Relaxed structures from a DFT study of (3-dimethylaminopropyl)dimethylindium adsorbed on bare Cu(111)

They can include metastable forms and reference structures, such as a clean host or a free molecule. Learned potentials proposed many of the starting structures, and made any amorphous part.

A slab (C7Cu64H18InN), relaxed in r2SCAN+rVV10 with the first 32 atoms held:
91
Lattice="10.07 0 0 -5.035 8.7209 0 0 0 27" pbc="T T F"
Cu 0 1.454 5
Cu 2.518 1.454 5
Cu 5.035 1.454 5
Cu 7.553 1.454 5
Cu -1.259 3.634 5
Cu 1.259 3.634 5
Cu 3.776 3.634 5
Cu 6.294 3.634 5
Cu -2.518 5.814 5
Cu 0 5.814 5
Cu 2.518 5.814 5
Cu 5.035 5.814 5
Cu -3.776 7.994 5
Cu -1.259 7.994 5
Cu 1.259 7.994 5
Cu 3.776 7.994 5
Cu 1.259 0.727 7.056
Cu 3.776 0.727 7.056
Cu 6.294 0.727 7.056
Cu 8.811 0.727 7.056
Cu 0 2.907 7.056
Cu 2.518 2.907 7.056
Cu 5.035 2.907 7.056
Cu 7.553 2.907 7.056
Cu -1.259 5.087 7.056
Cu 1.259 5.087 7.056
Cu 3.776 5.087 7.056
Cu 6.294 5.087 7.056
Cu -2.518 7.267 7.056
Cu 0 7.267 7.056
Cu 2.518 7.267 7.056
Cu 5.035 7.267 7.056
Cu 2.484 0.022 9.097
Cu 5.019 0.008 9.137
Cu 7.491 0.01 9.13
Cu 10.034 0.022 9.088
Cu 1.221 2.203 9.083
Cu 3.735 2.197 9.093
Cu 6.258 2.206 9.081
Cu 8.779 2.199 9.089
Cu -0.035 4.379 9.091
Cu 2.478 4.378 9.087
Cu 5 4.38 9.085
Cu 7.514 4.384 9.091
Cu -1.296 6.565 9.092
Cu 1.221 6.585 9.133
Cu 3.74 6.562 9.086
Cu 6.256 6.574 9.107
Cu -0.053 1.49 11.126
Cu 2.463 1.496 11.126
Cu 4.998 1.505 11.089
Cu 7.502 1.498 11.093
Cu -1.314 3.667 11.123
Cu 1.211 3.661 11.12
Cu 3.734 3.668 11.119
Cu 6.246 3.669 11.125
Cu -2.567 5.839 11.12
Cu -0.06 5.821 11.104
Cu 2.485 5.817 11.101
Cu 4.987 5.831 11.11
Cu -1.315 8.013 11.114
Cu 3.74 8.017 11.087
Cu -3.829 8.036 11.165
Cu 1.215 8.004 11.38
H -1.15 8.356 13.127
H 3.323 7.289 13.506
H 8.135 0.329 13.627
In 1.177 0.926 13.573
H 3.713 2.214 13.606
H 5.341 6.882 13.558
N 1.321 7.92 13.576
H 5.9 1.234 13.675
H -1.211 2.467 13.733
H 1.521 5.836 13.739
H -0.153 6.404 13.776
C 2.73 8.081 13.963
C 4.089 0.137 14.103
C 0.862 6.624 14.109
C 5.591 0.317 14.19
C 3.271 1.406 14.2
H -3.084 7.026 14.164
C -4.067 7.501 14.165
C -0.309 2.371 14.341
H 0.172 3.35 14.391
H -1.28 8.136 14.853
H 2.842 8.02 15.055
H 5.896 0.414 15.244
H 3.197 1.765 15.233
H 0.891 6.628 15.208
H 5.616 7.513 15.19
H -0.597 2.062 15.351

A slab (C7Cu64H18InN), relaxed in r2SCAN+rVV10 with the first 32 atoms held:
91
Lattice="10.07 0 0 -5.035 8.7209 0 0 0 27" pbc="T T F"
Cu 0 1.454 5
Cu 2.518 1.454 5
Cu 5.035 1.454 5
Cu 7.553 1.454 5
Cu -1.259 3.634 5
Cu 1.259 3.634 5
Cu 3.776 3.634 5
Cu 6.294 3.634 5
Cu -2.518 5.814 5
Cu 0 5.814 5
Cu 2.518 5.814 5
Cu 5.035 5.814 5
Cu -3.776 7.994 5
Cu -1.259 7.994 5
Cu 1.259 7.994 5
Cu 3.776 7.994 5
Cu 1.259 0.727 7.056
Cu 3.776 0.727 7.056
Cu 6.294 0.727 7.056
Cu 8.811 0.727 7.056
Cu 0 2.907 7.056
Cu 2.518 2.907 7.056
Cu 5.035 2.907 7.056
Cu 7.553 2.907 7.056
Cu -1.259 5.087 7.056
Cu 1.259 5.087 7.056
Cu 3.776 5.087 7.056
Cu 6.294 5.087 7.056
Cu -2.518 7.267 7.056
Cu 0 7.267 7.056
Cu 2.518 7.267 7.056
Cu 5.035 7.267 7.056
Cu 2.478 0.018 9.096
Cu 4.997 0.023 9.092
Cu 7.517 0.019 9.091
Cu 10.034 0.016 9.09
Cu 1.222 2.196 9.087
Cu 3.73 2.195 9.11
Cu 6.257 2.201 9.093
Cu 8.782 2.194 9.088
Cu -0.037 4.403 9.126
Cu 2.484 4.382 9.084
Cu 5 4.381 9.085
Cu 7.511 4.382 9.08
Cu -1.274 6.551 9.128
Cu 1.204 6.554 9.129
Cu 3.742 6.567 9.09
Cu 6.255 6.573 9.098
Cu -0.054 1.472 11.132
Cu 4.994 1.484 11.124
Cu 7.501 1.478 11.128
Cu -1.338 3.646 11.074
Cu 1.241 3.642 11.073
Cu 3.739 3.663 11.118
Cu 6.238 3.659 11.126
Cu -2.58 5.835 11.09
Cu 2.496 5.84 11.101
Cu 4.983 5.832 11.117
Cu -1.306 8.036 11.106
Cu 1.218 8.044 11.113
Cu 3.723 8.025 11.122
Cu 2.463 1.471 11.169
Cu -3.831 8.025 11.161
Cu -0.035 5.865 11.321
H 0.818 3.744 13.114
H -0.96 3.812 13.16
N 0.004 5.619 13.503
H 5.893 6.625 13.499
In 1.105 0.785 13.622
H 3.97 0.974 13.687
C -0.043 4.153 13.672
H 2.103 5.684 13.684
H -2.08 5.785 13.718
H -1.193 7.316 13.845
H 1.282 7.245 13.875
H 3.259 2.557 14.023
C 1.224 6.179 14.105
C -1.176 6.256 14.108
C 3.144 1.484 14.187
C 5.588 7.424 14.179
H 4.499 7.398 14.269
H 8.726 1.877 14.447
C -0.33 2.008 14.836
C -0.029 3.491 15.041
H 1.224 6.048 15.194
H -1.167 6.163 15.201
H -4.034 7.236 15.161
H 3.21 1.285 15.264
H 0.948 3.625 15.517
H -0.776 3.957 15.696
H -0.283 1.471 15.79

A slab (C7Cu64H18InN), relaxed in r2SCAN+rVV10 with the first 32 atoms held:
91
Lattice="10.07 0 0 -5.035 8.7209 0 0 0 27" pbc="T T F"
Cu 0 1.454 5
Cu 2.518 1.454 5
Cu 5.035 1.454 5
Cu 7.553 1.454 5
Cu -1.259 3.634 5
Cu 1.259 3.634 5
Cu 3.776 3.634 5
Cu 6.294 3.634 5
Cu -2.518 5.814 5
Cu 0 5.814 5
Cu 2.518 5.814 5
Cu 5.035 5.814 5
Cu -3.776 7.994 5
Cu -1.259 7.994 5
Cu 1.259 7.994 5
Cu 3.776 7.994 5
Cu 1.259 0.727 7.056
Cu 3.776 0.727 7.056
Cu 6.294 0.727 7.056
Cu 8.811 0.727 7.056
Cu 0 2.907 7.056
Cu 2.518 2.907 7.056
Cu 5.035 2.907 7.056
Cu 7.553 2.907 7.056
Cu -1.259 5.087 7.056
Cu 1.259 5.087 7.056
Cu 3.776 5.087 7.056
Cu 6.294 5.087 7.056
Cu -2.518 7.267 7.056
Cu 0 7.267 7.056
Cu 2.518 7.267 7.056
Cu 5.035 7.267 7.056
Cu 2.481 0.023 9.093
Cu 4.994 0.024 9.093
Cu 7.517 0.023 9.1
Cu 10.031 0.021 9.103
Cu 1.222 2.201 9.096
Cu 3.738 2.199 9.094
Cu 6.254 2.201 9.096
Cu 8.774 2.202 9.099
Cu -0.038 4.385 9.106
Cu 2.479 4.379 9.093
Cu 4.998 4.38 9.091
Cu 7.515 4.382 9.097
Cu -1.294 6.562 9.104
Cu 1.216 6.562 9.101
Cu 3.74 6.568 9.096
Cu 6.259 6.564 9.094
Cu -0.045 1.486 11.127
Cu 2.471 1.48 11.133
Cu 4.985 1.483 11.132
Cu 7.5 1.49 11.128
Cu -1.312 3.66 11.131
Cu 1.214 3.654 11.126
Cu 3.73 3.656 11.121
Cu 6.245 3.66 11.13
Cu -2.567 5.841 11.128
Cu 2.474 5.838 11.102
Cu 4.991 5.837 11.111
Cu -3.816 8.022 11.125
Cu -1.309 8.026 11.13
Cu 1.201 8.029 11.112
Cu 3.726 8.028 11.139
Cu -0.052 5.841 11.152
H 3.372 7.993 13.183
H 1.288 5.101 13.384
H 4.749 5.783 13.425
H 0.051 6.345 13.673
H 3.411 4.045 13.914
H -4.306 7.976 13.85
C 0.749 5.656 14.164
C 3.613 8.118 14.26
C 5.058 6.065 14.444
H 8.562 0.465 14.474
H 6.075 5.67 14.588
C 5.011 7.583 14.552
H 0.172 4.942 14.757
H 4.778 3.427 14.866
C 3.854 4.019 14.912
In 2.19 6.823 15.335
N 4.121 5.387 15.371
H 5.34 7.903 15.547
H 3.154 3.533 15.593
C 4.669 5.356 16.732
H 5.601 4.776 16.763
H 4.871 6.369 17.076
H 3.943 4.905 17.407
C 1.776 7.121 17.456
H 0.893 7.753 17.569
H 1.567 6.169 17.948
H 2.606 7.606 17.97

A slab (C7Cu64H18InN), relaxed in r2SCAN+rVV10 with the first 32 atoms held:
91
Lattice="10.07 0 0 -5.035 8.7209 0 0 0 27" pbc="T T F"
Cu 0 1.454 5
Cu 2.518 1.454 5
Cu 5.035 1.454 5
Cu 7.553 1.454 5
Cu -1.259 3.634 5
Cu 1.259 3.634 5
Cu 3.776 3.634 5
Cu 6.294 3.634 5
Cu -2.518 5.814 5
Cu 0 5.814 5
Cu 2.518 5.814 5
Cu 5.035 5.814 5
Cu -3.776 7.994 5
Cu -1.259 7.994 5
Cu 1.259 7.994 5
Cu 3.776 7.994 5
Cu 1.259 0.727 7.056
Cu 3.776 0.727 7.056
Cu 6.294 0.727 7.056
Cu 8.811 0.727 7.056
Cu 0 2.907 7.056
Cu 2.518 2.907 7.056
Cu 5.035 2.907 7.056
Cu 7.553 2.907 7.056
Cu -1.259 5.087 7.056
Cu 1.259 5.087 7.056
Cu 3.776 5.087 7.056
Cu 6.294 5.087 7.056
Cu -2.518 7.267 7.056
Cu 0 7.267 7.056
Cu 2.518 7.267 7.056
Cu 5.035 7.267 7.056
Cu 2.5 0.007 9.108
Cu 5.004 0.017 9.101
Cu 7.503 0.014 9.115
Cu 10.035 0.017 9.086
Cu 1.222 2.202 9.087
Cu 3.752 2.193 9.12
Cu 6.25 2.193 9.118
Cu 8.776 2.2 9.089
Cu -0.038 4.385 9.082
Cu 2.486 4.381 9.071
Cu 5.001 4.38 9.101
Cu 7.522 4.379 9.093
Cu -1.279 6.567 9.137
Cu 1.222 6.573 9.115
Cu 3.734 6.555 9.107
Cu 6.262 6.558 9.098
Cu -0.051 1.47 11.128
Cu 2.439 1.484 11.1
Cu 7.538 1.496 11.121
Cu 1.218 3.646 11.093
Cu -1.303 3.656 11.133
Cu 3.729 3.67 11.126
Cu 6.253 3.666 11.127
Cu -2.561 5.836 11.129
Cu 4.994 5.839 11.123
Cu -3.825 8.016 11.12
Cu 3.73 8.021 11.123
Cu 4.994 1.472 11.192
Cu -0.026 5.798 11.165
Cu 2.468 5.835 11.159
Cu -1.289 8.027 11.198
Cu 1.204 8.032 11.201
C 4.931 0.107 12.872
H 4.932 1.125 13.294
H -0.996 8.334 13.286
H 0.763 8.313 13.308
In 1.426 4.78 13.487
H 4.368 6.891 13.612
H 2.411 2.138 13.719
H 4.84 5.197 13.748
H -1.19 5.199 14.19
C 4.476 6.058 14.31
C 2.214 2.929 14.446
H 4.336 3.328 14.575
C -0.272 5.574 14.646
H -0.316 6.662 14.67
H 2.584 7.778 14.833
N 3.177 5.768 14.927
H 1.413 2.584 15.109
H 5.218 6.327 15.075
C 3.461 3.31 15.234
C 2.686 6.987 15.578
H -0.204 5.193 15.669
C 3.307 4.669 15.909
H 3.692 2.575 16.016
H 1.715 6.8 16.033
H 3.389 7.328 16.352
H 2.394 4.666 16.512
H 4.151 4.886 16.58

A slab (C7Cu64H18InN), relaxed in r2SCAN+rVV10 with the first 32 atoms held:
91
Lattice="10.07 0 0 -5.035 8.7209 0 0 0 27" pbc="T T F"
Cu 0 1.454 5
Cu 2.518 1.454 5
Cu 5.035 1.454 5
Cu 7.553 1.454 5
Cu -1.259 3.634 5
Cu 1.259 3.634 5
Cu 3.776 3.634 5
Cu 6.294 3.634 5
Cu -2.518 5.814 5
Cu 0 5.814 5
Cu 2.518 5.814 5
Cu 5.035 5.814 5
Cu -3.776 7.994 5
Cu -1.259 7.994 5
Cu 1.259 7.994 5
Cu 3.776 7.994 5
Cu 1.259 0.727 7.056
Cu 3.776 0.727 7.056
Cu 6.294 0.727 7.056
Cu 8.811 0.727 7.056
Cu 0 2.907 7.056
Cu 2.518 2.907 7.056
Cu 5.035 2.907 7.056
Cu 7.553 2.907 7.056
Cu -1.259 5.087 7.056
Cu 1.259 5.087 7.056
Cu 3.776 5.087 7.056
Cu 6.294 5.087 7.056
Cu -2.518 7.267 7.056
Cu 0 7.267 7.056
Cu 2.518 7.267 7.056
Cu 5.035 7.267 7.056
Cu 2.486 0.01 9.06
Cu 4.995 0.018 9.088
Cu 7.521 0.014 9.084
Cu 10.051 0.014 9.094
Cu 1.226 2.198 9.079
Cu 3.747 2.229 9.101
Cu 6.25 2.191 9.091
Cu 8.773 2.224 9.138
Cu -0.057 4.373 9.124
Cu 2.489 4.378 9.101
Cu 5.005 4.384 9.089
Cu 7.543 4.373 9.127
Cu 1.248 6.545 9.121
Cu -1.294 6.571 9.091
Cu 3.748 6.556 9.1
Cu 6.239 6.552 9.127
Cu 7.487 1.449 11.102
Cu -0.039 1.453 11.105
Cu 2.463 1.486 11.062
Cu 4.972 1.475 11.149
Cu 6.267 3.638 11.076
Cu 1.199 3.651 11.08
Cu -2.558 5.842 11.115
Cu -0.045 5.851 11.103
Cu -1.309 8.016 11.141
Cu 1.214 8.021 11.125
Cu 3.739 8.045 11.098
Cu 3.743 3.669 11.193
Cu 2.486 5.841 11.188
Cu 4.994 5.838 11.193
Cu -3.802 8.026 11.159
Cu -1.291 3.633 11.381
C 3.767 5.159 12.87
H 1.411 3.497 13.133
H 3.771 4.151 13.308
H 2.882 5.668 13.283
H 4.637 5.684 13.293
In 3.254 0.742 13.372
H 7.401 1.876 13.638
N -1.305 3.488 13.6
H 6.655 3.484 13.572
H -0.273 1.667 13.653
H -2.098 5.419 13.804
H -0.337 5.358 13.798
C 7.474 2.904 14.003
C -0.242 2.625 14.189
C 1.164 3.186 14.171
C -1.233 4.85 14.151
H 0.224 7.718 14.187
C 2.178 2.179 14.696
C -0.536 8.276 14.734
H 1.201 4.107 14.763
H 7.379 2.903 15.099
H -0.516 2.421 15.237
H 3.019 2.697 15.17
H -1.23 4.828 15.251
H -1.162 7.582 15.299
H 4.984 0.236 15.438
H 1.734 1.553 15.478

A slab (C7Cu64H18InN), relaxed in r2SCAN+rVV10 with the first 32 atoms held:
91
Lattice="10.07 0 0 -5.035 8.7209 0 0 0 27" pbc="T T F"
Cu 0 1.454 5
Cu 2.518 1.454 5
Cu 5.035 1.454 5
Cu 7.553 1.454 5
Cu -1.259 3.634 5
Cu 1.259 3.634 5
Cu 3.776 3.634 5
Cu 6.294 3.634 5
Cu -2.518 5.814 5
Cu 0 5.814 5
Cu 2.518 5.814 5
Cu 5.035 5.814 5
Cu -3.776 7.994 5
Cu -1.259 7.994 5
Cu 1.259 7.994 5
Cu 3.776 7.994 5
Cu 1.259 0.727 7.056
Cu 3.776 0.727 7.056
Cu 6.294 0.727 7.056
Cu 8.811 0.727 7.056
Cu 0 2.907 7.056
Cu 2.518 2.907 7.056
Cu 5.035 2.907 7.056
Cu 7.553 2.907 7.056
Cu -1.259 5.087 7.056
Cu 1.259 5.087 7.056
Cu 3.776 5.087 7.056
Cu 6.294 5.087 7.056
Cu -2.518 7.267 7.056
Cu 0 7.267 7.056
Cu 2.518 7.267 7.056
Cu 5.035 7.267 7.056
Cu 2.491 0.008 9.12
Cu 4.989 0.014 9.12
Cu 7.525 0.015 9.096
Cu 10.034 0.018 9.088
Cu 1.225 2.2 9.085
Cu 3.745 2.204 9.097
Cu 6.259 2.199 9.091
Cu 8.774 2.201 9.086
Cu -0.036 4.393 9.114
Cu 2.487 4.382 9.1
Cu 4.999 4.387 9.11
Cu 7.518 4.395 9.12
Cu -1.291 6.561 9.095
Cu 1.216 6.557 9.117
Cu 3.743 6.561 9.072
Cu 6.272 6.553 9.114
Cu -0.045 1.485 11.11
Cu 2.475 1.485 11.116
Cu 4.991 1.487 11.13
Cu 7.51 1.482 11.13
Cu -1.302 3.624 11.116
Cu 1.22 3.657 11.13
Cu 3.73 3.655 11.14
Cu 6.25 3.655 11.125
Cu 2.481 5.837 11.126
Cu 4.989 5.851 11.146
Cu -3.854 8.035 11.123
Cu 1.24 8.043 11.116
Cu -2.545 5.847 11.193
Cu -0.056 5.843 11.182
Cu -1.301 8.005 11.197
Cu 3.738 8.015 11.152
C -1.309 6.57 12.874
H -0.442 6.035 13.287
H -2.2 6.086 13.303
H -1.266 7.582 13.305
H 0.406 1.077 13.476
In 3.833 6.603 13.501
H 1.43 7.939 13.714
H 4.542 3.996 13.968
H -3.374 8.678 14.027
C 0.802 0.55 14.348
H 8.394 1.055 14.338
H 5.945 4.992 14.361
C 4.861 4.913 14.467
C 2.001 7.395 14.474
H 1.38 6.568 14.827
N 4.806 8.399 14.912
H 1.138 1.295 15.084
C 8.638 0.476 15.236
H 4.604 4.853 15.528
C 2.407 8.33 15.608
H -3.827 7.183 15.832
H 6.625 0.288 15.881
H 8.882 1.187 16.04
C 5.35 7.745 16.107
H 4.628 7.049 16.528
H 2.633 7.759 16.515
H -4.454 8.492 16.868

The free adsorbate (C7H18InN), relaxed in r2SCAN+rVV10:
27
C7H18InN
In -2.721 0.898 0.066
C -3.438 -1.137 -0.176
H -3.491 -1.619 0.804
H -2.755 -1.72 -0.794
H -4.433 -1.163 -0.619
C -4.123 2.549 0.158
H -4.58 2.691 -0.823
H -4.926 2.326 0.863
H -3.64 3.479 0.453
C -0.568 1.204 0.223
C 0.26 -0.027 -0.139
C 1.756 0.222 0.02
N 2.599 -0.852 -0.488
C 3.992 -0.446 -0.476
C 2.431 -2.08 0.266
H -0.293 2.057 -0.408
H -0.359 1.518 1.252
H -0.046 -0.871 0.487
H 0.074 -0.332 -1.174
H 2.015 1.13 -0.534
H 1.978 0.43 1.087
H 4.611 -1.236 -0.903
H 4.363 -0.233 0.544
H 4.12 0.455 -1.078
H 2.663 -1.948 1.341
H 3.1 -2.844 -0.132
H 1.41 -2.448 0.179

A slab (C7Cu64H18InN), relaxed in rev-vdW-DF2 with the first 32 atoms held:
91
Lattice="10.204 0 0 -5.102 8.8369 0 0 0 27.3591" pbc="T T F"
Cu 0 1.473 5.066
Cu 2.551 1.473 5.066
Cu 5.102 1.473 5.066
Cu 7.653 1.473 5.066
Cu -1.276 3.682 5.066
Cu 1.276 3.682 5.066
Cu 3.826 3.682 5.066
Cu 6.378 3.682 5.066
Cu -2.551 5.891 5.066
Cu 0 5.891 5.066
Cu 2.551 5.891 5.066
Cu 5.102 5.891 5.066
Cu -3.826 8.1 5.066
Cu -1.276 8.1 5.066
Cu 1.276 8.1 5.066
Cu 3.826 8.1 5.066
Cu 1.276 0.737 7.15
Cu 3.826 0.737 7.15
Cu 6.378 0.737 7.15
Cu 8.928 0.737 7.15
Cu 0 2.946 7.15
Cu 2.551 2.946 7.15
Cu 5.102 2.946 7.15
Cu 7.653 2.946 7.15
Cu -1.276 5.155 7.15
Cu 1.276 5.155 7.15
Cu 3.826 5.155 7.15
Cu 6.378 5.155 7.15
Cu -2.551 7.364 7.15
Cu 0 7.364 7.15
Cu 2.552 7.364 7.15
Cu 5.102 7.364 7.15
Cu 2.519 0.021 9.214
Cu 10.169 0.02 9.204
Cu 1.239 2.228 9.206
Cu 3.784 2.223 9.213
Cu 6.343 2.231 9.2
Cu 8.899 2.223 9.21
Cu -0.033 4.434 9.207
Cu 2.514 4.433 9.205
Cu 5.068 4.434 9.205
Cu 7.616 4.438 9.21
Cu -1.311 6.648 9.208
Cu 3.792 6.646 9.203
Cu 6.341 6.657 9.223
Cu 5.088 0.004 9.255
Cu 7.591 0.007 9.25
Cu 1.239 6.671 9.254
Cu 5.067 1.518 11.235
Cu 7.605 1.509 11.243
Cu -0.058 5.892 11.246
Cu 2.522 5.891 11.248
Cu 3.793 8.117 11.231
Cu -0.048 1.5 11.282
Cu 2.496 1.507 11.283
Cu -1.327 3.708 11.268
Cu 1.231 3.705 11.266
Cu 3.786 3.709 11.268
Cu 6.333 3.71 11.276
Cu -2.599 5.911 11.268
Cu 5.057 5.904 11.26
Cu -3.876 8.136 11.304
Cu -1.33 8.112 11.254
Cu 1.231 8.104 11.55
H -1.175 8.44 13.287
H 3.347 7.447 13.717
H 8.169 0.375 13.839
In 1.173 0.883 13.796
H 3.716 2.176 13.816
H 5.371 6.966 13.784
N 1.317 8.022 13.785
H 5.92 1.219 13.887
H -1.193 2.486 13.924
H 1.571 5.932 13.932
H -0.129 6.465 13.969
C 2.723 8.225 14.176
C 4.116 0.084 14.285
C 0.887 6.708 14.307
C 5.618 0.286 14.394
C 3.286 1.348 14.404
C -4.185 7.581 14.422
C -0.287 2.386 14.537
H -3.199 7.1 14.465
H 0.22 3.361 14.569
H -1.323 8.173 15.02
H 2.835 8.166 15.278
H 3.205 1.692 15.45
H 0.914 6.704 15.415
H 5.587 7.617 15.437
H 5.907 0.383 15.463
H -0.575 2.09 15.559

A slab (C7Cu64H18InN), relaxed in vdW-DF2 with the first 32 atoms held:
91
Lattice="10.6168 0 0 -5.3084 9.1944 0 0 0 28.4661" pbc="T T F"
Cu 0 1.533 5.271
Cu 2.655 1.533 5.271
Cu 5.308 1.533 5.271
Cu 7.963 1.533 5.271
Cu -1.327 3.831 5.271
Cu 1.327 3.831 5.271
Cu 3.981 3.831 5.271
Cu 6.636 3.831 5.271
Cu -2.655 6.13 5.271
Cu 0 6.13 5.271
Cu 2.655 6.13 5.271
Cu 5.308 6.13 5.271
Cu -3.981 8.428 5.271
Cu -1.327 8.428 5.271
Cu 1.327 8.428 5.271
Cu 3.981 8.428 5.271
Cu 1.327 0.766 7.439
Cu 3.981 0.766 7.439
Cu 6.636 0.766 7.439
Cu 9.289 0.766 7.439
Cu 0 3.065 7.439
Cu 2.655 3.065 7.439
Cu 5.308 3.065 7.439
Cu 7.963 3.065 7.439
Cu -1.327 5.363 7.439
Cu 1.327 5.363 7.439
Cu 3.981 5.363 7.439
Cu 6.636 5.363 7.439
Cu -2.655 7.662 7.439
Cu 0 7.662 7.439
Cu 2.655 7.662 7.439
Cu 5.308 7.662 7.439
Cu 2.634 0.019 9.577
Cu 5.309 0.001 9.627
Cu 7.909 0.003 9.626
Cu 10.593 0.018 9.571
Cu 1.301 2.316 9.577
Cu 3.95 2.31 9.581
Cu 6.616 2.316 9.571
Cu 9.273 2.309 9.583
Cu -0.021 4.611 9.578
Cu 2.628 4.612 9.575
Cu 5.285 4.61 9.581
Cu 7.937 4.614 9.584
Cu -1.35 6.911 9.579
Cu 1.303 6.941 9.634
Cu 3.957 6.908 9.572
Cu 6.61 6.917 9.589
Cu 2.609 1.556 11.743
Cu 5.292 1.576 11.689
Cu 7.944 1.563 11.71
Cu -1.354 3.847 11.733
Cu 1.304 3.849 11.728
Cu 3.958 3.849 11.737
Cu 6.612 3.854 11.743
Cu -2.683 6.145 11.738
Cu -0.037 6.129 11.712
Cu 2.643 6.127 11.715
Cu 5.286 6.141 11.733
Cu -1.363 8.438 11.705
Cu 3.972 8.436 11.683
Cu -4.004 8.457 11.745
Cu -0.013 1.543 11.756
Cu 1.302 8.438 12.073
H -1.16 8.968 13.977
H 3.441 7.869 14.427
H 8.452 0.422 14.529
H 5.676 7.627 14.538
N 1.394 8.416 14.505
H 6.198 1.258 14.609
H 3.936 2.27 14.593
H 1.651 6.32 14.654
H -0.038 6.842 14.698
H -1.075 2.599 14.783
In 1.35 1.109 14.873
H 0.3 3.72 14.913
C 2.819 8.638 14.881
C 4.364 0.16 14.986
C 0.97 7.083 15.032
C 5.886 0.337 15.109
C 3.573 1.455 15.224
C -0.115 2.776 15.269
C -4.427 8.137 15.35
H -3.486 7.621 15.546
H -1.283 8.579 15.68
H 2.945 8.595 15.973
H 0.998 7.071 16.131
H 6.155 0.434 16.174
H 5.566 8.104 16.247
H 3.655 1.783 16.267
H -0.262 2.829 16.351

The free adsorbate (C7H18InN), relaxed in rev-vdW-DF2:
27
C7H18InN
In -1.417 0.248 0.157
C -1.783 0.147 2.32
H -2.861 0.204 2.523
H -1.298 0.986 2.84
H -1.409 -0.796 2.744
C -1.689 2.172 -0.866
H -2.755 2.44 -0.881
H -1.151 2.972 -0.337
H -1.332 2.134 -1.904
C -1.247 -1.637 -0.993
C 0.213 -1.757 -1.444
C 1.192 -1.371 -0.334
N 1.026 0.036 0.106
C 1.593 0.972 -0.875
C 1.646 0.253 1.419
H -1.516 -2.48 -0.337
H -1.929 -1.662 -1.854
H 0.471 -2.785 -1.761
H 0.393 -1.125 -2.33
H 0.999 -2.007 0.546
H 2.244 -1.54 -0.641
H 1.412 2.003 -0.545
H 1.113 0.838 -1.851
H 2.684 0.815 -0.986
H 1.485 1.293 1.735
H 2.735 0.058 1.387
H 1.184 -0.41 2.16

The free adsorbate (C7H18InN), relaxed in vdW-DF2:
27
C7H18InN
In -1.485 0.253 0.16
C -1.83 0.16 2.377
H -2.898 0.212 2.594
H -1.339 1 2.871
H -1.439 -0.773 2.786
C -1.733 2.216 -0.902
H -2.786 2.501 -0.919
H -1.177 2.995 -0.377
H -1.373 2.152 -1.929
C -1.259 -1.678 -1.001
C 0.213 -1.774 -1.464
C 1.215 -1.387 -0.355
N 1.052 0.035 0.106
C 1.634 0.991 -0.874
C 1.679 0.238 1.439
H -1.506 -2.514 -0.34
H -1.937 -1.719 -1.854
H 0.472 -2.792 -1.784
H 0.375 -1.137 -2.34
H 1.041 -2.025 0.516
H 2.253 -1.549 -0.683
H 1.456 2.01 -0.532
H 1.158 0.869 -1.845
H 2.716 0.833 -0.985
H 1.522 1.269 1.76
H 2.76 0.041 1.408
H 1.216 -0.428 2.165

A slab (C7Cu64H18InN), relaxed in rev-vdW-DF2 with the first 32 atoms held:
91
Lattice="10.204 0 0 -5.102 8.8369 0 0 0 27.3591" pbc="T T F"
Cu 0 1.473 5.066
Cu 2.551 1.473 5.066
Cu 5.102 1.473 5.066
Cu 7.653 1.473 5.066
Cu -1.276 3.682 5.066
Cu 1.276 3.682 5.066
Cu 3.826 3.682 5.066
Cu 6.378 3.682 5.066
Cu -2.551 5.891 5.066
Cu 0 5.891 5.066
Cu 2.551 5.891 5.066
Cu 5.102 5.891 5.066
Cu -3.826 8.1 5.066
Cu -1.276 8.1 5.066
Cu 1.276 8.1 5.066
Cu 3.826 8.1 5.066
Cu 1.276 0.737 7.15
Cu 3.826 0.737 7.15
Cu 6.378 0.737 7.15
Cu 8.928 0.737 7.15
Cu 0 2.946 7.15
Cu 2.551 2.946 7.15
Cu 5.102 2.946 7.15
Cu 7.653 2.946 7.15
Cu -1.276 5.155 7.15
Cu 1.276 5.155 7.15
Cu 3.826 5.155 7.15
Cu 6.378 5.155 7.15
Cu -2.551 7.364 7.15
Cu 0 7.364 7.15
Cu 2.552 7.364 7.15
Cu 5.102 7.364 7.15
Cu 2.523 0.01 9.181
Cu 5.063 0.018 9.208
Cu 7.624 0.015 9.202
Cu 10.187 0.013 9.211
Cu 1.246 2.225 9.196
Cu 6.337 2.219 9.209
Cu 3.8 2.259 9.22
Cu -2.556 4.432 9.245
Cu -0.056 4.431 9.242
Cu 2.526 4.437 9.217
Cu 5.076 4.443 9.207
Cu 1.27 6.631 9.239
Cu 3.802 6.643 9.219
Cu 6.324 6.636 9.248
Cu -1.308 6.659 9.211
Cu 8.893 2.255 9.257
Cu -0.033 1.472 11.249
Cu 2.502 1.506 11.21
Cu 7.594 1.47 11.249
Cu 1.222 3.699 11.219
Cu 6.361 3.686 11.222
Cu 3.794 8.152 11.244
Cu 5.047 1.498 11.298
Cu 3.799 3.718 11.336
Cu -2.586 5.916 11.264
Cu -0.037 5.927 11.25
Cu 2.528 5.915 11.336
Cu 5.062 5.913 11.342
Cu -3.849 8.13 11.306
Cu -1.322 8.123 11.292
Cu 1.238 8.125 11.27
Cu -1.295 3.679 11.549
C 3.832 5.24 13.044
H 1.433 3.52 13.307
H 3.843 4.222 13.477
H 2.939 5.748 13.459
H 4.707 5.771 13.469
In 3.319 0.785 13.554
H 7.546 1.909 13.845
N -1.289 3.53 13.821
H 6.795 3.529 13.792
H -0.26 1.699 13.857
H -0.313 5.409 14.013
H -2.088 5.47 14.017
C 7.621 2.941 14.221
H 0.25 7.859 14.305
C -0.218 2.664 14.397
C 1.195 3.221 14.359
C -1.217 4.898 14.369
C 2.218 2.219 14.888
H 1.243 4.156 14.944
C -0.465 8.453 14.888
H 7.524 2.93 15.326
H 3.064 2.744 15.362
H 5.182 0.326 15.529
H -0.48 2.458 15.457
H -1.216 4.881 15.479
H -1.071 7.793 15.526
H 1.779 1.576 15.671
